Relaxed point defects in Ge5TeSe4 (R3m)

Each is one defect in a periodic cell, named by the atoms that it adds and removes. Nearby atoms may have rearranged, and its site needn't be the most stable one. Unless it was free, the lattice is the bulk crystal's, which may come from another functional.

One Ge vacancy (Ge34Se28Te7), relaxed in r2SCAN+rVV10:
69
Lattice="7.9411 6.8772 0 -9.9264 3.4386 0 -19.8527 4.5848 17.395" pbc="T T T"
Ge -9.923 3.436 0.031
Ge -5.991 3.431 0.041
Ge -1.974 3.431 0.033
Ge 1.987 3.438 0.03
Ge -3.97 6.875 0.016
Ge 4.004 6.905 0.045
Ge 0.019 6.832 0.057
Te -1.965 1.157 1.59
Te -7.957 4.59 1.577
Te -3.973 4.581 1.552
Te 0.001 4.558 1.597
Te -5.955 8.024 1.562
Te -1.988 8.019 1.563
Te 1.989 8.021 1.573
Ge -7.997 2.267 3.882
Ge -3.969 2.359 3.889
Ge -2.013 5.65 3.88
Ge -6.004 5.802 3.883
Ge -7.886 9.132 3.887
Ge -3.884 9.182 3.888
Se -9.916 3.357 5.194
Se -6.004 3.456 5.162
Se 0.001 6.835 5.155
Se -11.997 6.915 5.191
Se -7.874 6.932 5.184
Se -3.976 6.881 5.172
Se -5.922 10.349 5.164
Ge -13.782 7.967 7.128
Ge -6.063 7.954 7.123
Ge -1.984 8.161 7.119
Ge -15.877 4.583 7.194
Ge -11.886 4.552 7.222
Ge -7.929 4.623 7.225
Ge -9.966 8.013 7.221
Se -13.885 5.703 8.51
Se -17.852 5.765 8.51
Se -6.007 5.753 8.538
Se -11.907 9.122 8.535
Se -7.983 9.17 8.514
Se -3.931 9.203 8.529
Se -9.933 5.736 8.569
Ge -11.898 6.922 10.548
Ge -7.907 6.852 10.548
Ge -13.882 3.434 10.574
Ge -19.889 6.863 10.553
Ge -15.885 6.888 10.578
Ge -13.894 10.313 10.567
Ge -9.928 10.304 10.577
Se -15.88 4.581 11.905
Se -11.925 4.575 11.901
Se -17.855 8.031 11.9
Se -13.905 8.039 11.906
Se -9.937 8.037 11.902
Se -15.874 11.462 11.906
Se -11.922 11.455 11.911
Ge -21.831 5.732 13.953
Ge -17.867 5.727 13.963
Ge -13.897 5.733 13.974
Ge -19.852 9.169 13.964
Ge -15.887 9.171 13.964
Ge -11.907 9.164 13.965
Ge -17.862 12.611 13.973
Se -23.821 6.879 15.29
Se -19.851 6.875 15.288
Se -15.892 6.883 15.3
Se -21.838 10.312 15.303
Se -17.882 10.312 15.296
Se -13.896 10.319 15.291
Se -19.853 13.767 15.293
